Relaxed point defects in Ga2BiP (I-42d)

Each is one defect in a periodic cell, named by the atoms that it adds and removes. Nearby atoms may have rearranged, and its site needn't be the most stable one. Unless it was free, the lattice is the bulk crystal's, which may come from another functional.

Mn in place of one Ga atom (Bi12Ga23MnP12, charge -1, atomic moments summing to 4.5 μB), relaxed in HSE06:
48
Lattice="2.9387 -8.8161 -5.7886 2.9387 8.8161 -5.7886 8.8161 -2.9387 5.7886" pbc="T T T"
Bi 5.907 0.061 -11.477
Bi 5.858 -2.897 -8.718
P 8.86 -0.079 -8.588
Ga 4.4 -4.648 -7.282
Ga 4.413 1.222 -7.253
Ga 7.355 -1.233 -7.194
P 5.916 -5.806 -5.903
P 5.868 -0.002 -5.8
Bi 8.829 -2.96 -5.74
Ga 12.924 -4.384 -4.394
Ga 7.091 1.474 -4.376
Ga 4.671 4.427 -4.352
Mn 4.924 -7.328 -4.325
Ga 7.045 -4.421 -4.345
Ga 4.661 -1.452 -4.343
Ga 10.577 -1.46 -4.331
Bi 2.967 -5.92 -2.965
Bi 8.79 -5.897 -2.885
P 5.847 -2.943 -2.907
P 11.749 -2.944 -2.896
Bi 2.919 -0.004 -2.87
Bi 8.805 -0.008 -2.891
P 5.901 2.951 -2.946
Ga 4.338 -4.142 -1.48
Ga 10.274 -4.134 -1.455
Ga 10.281 1.749 -1.451
Ga 4.427 1.79 -1.5
Ga 7.341 4.141 -1.457
Ga 10.315 -10.038 -1.422
Ga 7.377 -7.684 -1.41
Ga 1.391 -1.715 -1.392
Ga 7.304 -1.747 -1.44
Bi 5.885 -5.87 -0.055
P 8.862 -8.826 0.028
Bi 11.738 -5.881 0
P 2.918 -2.927 -0.012
P 8.803 -2.938 -0.017
Bi 5.829 0.007 -0.005
Bi 11.735 -0.008 0.006
P 8.793 2.922 -0.016
Ga 7.615 -4.414 1.432
Ga 7.593 1.466 1.437
Ga 10.016 -7.354 1.507
Ga 4.111 -1.497 1.482
Ga 9.99 -1.477 1.461
P 8.8 -5.863 2.89
Bi 5.899 -2.937 2.884
P 8.79 0.006 2.882

Mn in place of one Ga atom (Bi12Ga23MnP12, charge +2, atomic moments summing to 2.3 μB), loosely relaxed in HSE06:
48
Lattice="2.9387 -8.8161 -5.7886 2.9387 8.8161 -5.7886 8.8161 -2.9387 5.7886" pbc="T T T"
Bi 5.861 0.059 -11.526
Bi 5.877 -2.917 -8.711
Bi 5.848 2.918 -8.691
P 8.827 -0.097 -8.581
Ga 4.376 -4.656 -7.299
Ga 7.327 -1.255 -7.177
Ga 4.374 1.151 -7.235
P 5.852 -5.834 -5.86
Bi 8.837 -2.997 -5.757
P 5.873 -0.004 -5.789
P 11.763 0.005 -5.759
Bi 8.817 2.937 -5.782
Bi 2.957 2.955 -5.791
P 5.874 5.883 -5.777
Ga 12.917 -4.403 -4.366
Mn 4.882 -7.336 -4.284
Ga 7.019 -4.428 -4.344
Ga 4.673 -1.469 -4.348
Ga 10.551 -1.47 -4.339
Ga 7.063 1.459 -4.342
Ga 4.698 4.411 -4.336
Bi 8.809 -5.882 -2.901
P 11.736 -2.963 -2.901
P 5.87 -2.938 -2.904
Bi 2.935 0.013 -2.904
Bi 8.826 0.006 -2.892
P 5.878 2.934 -2.909
Ga 10.279 -9.954 -1.459
Ga 4.407 -4.117 -1.458
Ga 10.26 -4.134 -1.456
Ga 7.338 -1.739 -1.459
Ga 10.291 1.745 -1.451
Ga 4.392 1.767 -1.48
Ga 7.345 4.112 -1.462
Ga 7.358 -7.64 -1.442
Ga 1.491 -1.718 -1.421
Bi 11.756 -5.885 -0.008
P 8.813 -2.93 -0.022
Bi 5.866 0.015 -0.03
P 8.817 2.923 -0.019
Ga 7.661 -4.402 1.43
Ga 10.001 -1.477 1.432
Ga 4.129 -1.436 1.428
Ga 7.605 1.477 1.42
Ga 9.988 -7.312 1.452
P 8.823 -5.848 2.928
Bi 5.898 -2.945 2.899
P 8.805 0.003 2.856

Mn in place of one Ga atom (Bi12Ga23MnP12, charge -2, atomic moments summing to 4.2 μB), relaxed in HSE06:
48
Lattice="2.9387 -8.8161 -5.7886 2.9387 8.8161 -5.7886 8.8161 -2.9387 5.7886" pbc="T T T"
Bi 5.882 0.062 -11.5
Bi 5.871 -2.888 -8.723
P 8.848 -0.054 -8.594
Ga 4.401 -4.64 -7.281
Ga 7.364 -1.21 -7.181
Ga 4.419 1.224 -7.244
P 5.921 -5.796 -5.925
P 5.867 -0.004 -5.8
Bi 8.826 -2.961 -5.744
Mn 4.921 -7.341 -4.373
Ga 12.914 -4.382 -4.381
Ga 7.087 1.468 -4.371
Ga 4.672 4.422 -4.351
Ga 7.035 -4.425 -4.337
Ga 10.583 -1.466 -4.327
Ga 4.667 -1.447 -4.331
Bi 3.007 -5.937 -2.952
P 5.91 2.954 -2.961
Bi 8.788 -5.907 -2.88
P 5.846 -2.935 -2.902
P 11.748 -2.938 -2.895
Bi 2.913 0 -2.863
Bi 8.807 -0.009 -2.899
Ga 4.337 -4.126 -1.462
Ga 4.442 1.807 -1.498
Ga 7.345 4.14 -1.456
Ga 10.306 -10.027 -1.436
Ga 7.37 -7.698 -1.384
Ga 10.282 -4.137 -1.447
Ga 1.368 -1.726 -1.387
Ga 7.303 -1.75 -1.424
Ga 10.276 1.756 -1.447
Bi 5.878 -5.876 -0.06
P 8.869 -8.836 0.025
Bi 11.735 -5.884 0.015
P 2.904 -2.919 -0.016
P 8.805 -2.949 -0.021
Bi 5.823 0.013 0.002
Bi 11.73 -0.001 -0.007
P 8.796 2.93 -0.025
Ga 7.624 -4.437 1.422
Ga 7.604 1.472 1.44
Ga 10.033 -7.386 1.525
Ga 4.087 -1.487 1.494
Ga 9.988 -1.476 1.459
P 8.802 -5.88 2.874
Bi 5.903 -2.942 2.862
P 8.797 0.008 2.879

Mn in place of one Ga atom (Bi12Ga23MnP12, charge -4, atomic moments summing to 2.9 μB), loosely relaxed in HSE06:
48
Lattice="2.9387 -8.8161 -5.7886 2.9387 8.8161 -5.7886 8.8161 -2.9387 5.7886" pbc="T T T"
Bi 5.898 -2.797 -8.659
Ga 4.427 -4.679 -7.372
Ga 4.462 1.217 -7.235
Ga 7.587 -1.21 -7.114
P 5.959 -5.842 -6.091
Bi 2.962 -3.01 -5.814
P 5.927 -0.021 -5.82
Bi 2.991 -8.661 -5.674
P 5.805 5.987 -5.746
Bi 8.613 -3.188 -5.502
Ga 10.559 -1.587 -4.484
Mn 4.931 -7.138 -4.39
Ga 12.956 -4.355 -4.401
Ga 4.737 -1.529 -4.402
Ga 7.139 1.487 -4.415
Ga 4.641 4.481 -4.317
Ga 6.27 -5.111 -3.845
Bi 8.839 -5.793 -3.011
Bi 2.981 -0.045 -2.969
Bi 8.87 -0.031 -2.97
P 5.978 3.004 -3.02
P 5.92 -8.695 -2.854
Bi 3.027 -5.869 -2.91
P 11.779 -2.911 -2.902
P 5.831 -2.966 -2.85
Ga 4.506 1.784 -1.622
Ga 7.525 -7.625 -1.487
Ga 10.356 -4.148 -1.45
Ga 7.354 -1.756 -1.457
Ga 10.277 1.779 -1.477
Ga 10.323 -9.993 -1.439
Ga 4.292 -4.032 -1.367
Ga 1.392 -1.633 -1.397
Ga 7.28 4.244 -1.391
Bi 5.934 -5.859 -0.124
Bi 5.858 0.013 -0.061
P 8.809 2.978 -0.061
P 8.87 -8.826 0.03
P 8.851 -2.954 -0.043
Bi 11.749 0.026 -0.024
Ga 7.61 -4.389 1.421
Ga 10.013 -1.479 1.429
Ga 7.626 1.493 1.379
Ga 10.028 -7.362 1.534
Ga 4.093 -1.364 1.507
P 8.779 0.003 2.807
P 8.817 -5.821 2.875
Bi 5.871 -2.888 2.875

Mn in place of one Ga atom (Bi12Ga23MnP12, charge -3, atomic moments summing to 3.4 μB), loosely relaxed in HSE06:
48
Lattice="2.9387 -8.8161 -5.7886 2.9387 8.8161 -5.7886 8.8161 -2.9387 5.7886" pbc="T T T"
Bi 5.881 -2.833 -8.676
P 8.863 0.018 -8.6
Ga 4.419 -4.681 -7.356
Ga 4.45 1.229 -7.25
Ga 7.524 -1.256 -7.116
P 5.964 -5.842 -6.092
P 5.929 -0.007 -5.831
Bi 3.023 -8.664 -5.66
P 5.815 5.97 -5.742
Bi 8.618 -3.151 -5.492
Ga 10.565 -1.551 -4.483
Ga 12.964 -4.344 -4.411
Ga 4.716 -1.495 -4.411
Ga 7.137 1.494 -4.412
Mn 4.967 -7.138 -4.332
Ga 4.648 4.466 -4.322
Ga 6.267 -4.995 -3.893
Bi 8.812 -5.825 -3.038
Bi 2.98 -0.028 -2.955
Bi 8.855 -0.031 -2.966
P 5.982 3.011 -3.009
Bi 3.008 -5.861 -2.918
P 5.799 -2.927 -2.853
P 11.775 -2.903 -2.922
Ga 4.523 1.781 -1.614
Ga 7.498 -7.632 -1.484
Ga 10.326 -4.148 -1.497
Ga 7.357 -1.767 -1.46
Ga 10.269 1.764 -1.487
Ga 10.349 -10.003 -1.429
Ga 4.291 -4.043 -1.382
Ga 1.403 -1.637 -1.399
Ga 7.282 4.248 -1.379
Bi 5.925 -5.852 -0.118
Bi 5.874 0.003 -0.059
P 8.823 2.975 -0.055
P 8.891 -8.813 0.027
Bi 11.768 -5.924 -0.043
P 8.846 -2.963 -0.042
Bi 11.746 0.026 -0.018
Ga 7.597 -4.384 1.429
Ga 10.02 -1.489 1.427
Ga 7.646 1.481 1.385
Ga 10.036 -7.339 1.518
Ga 4.123 -1.41 1.503
P 8.801 -0.007 2.817
P 8.816 -5.825 2.885
Bi 5.888 -2.894 2.903
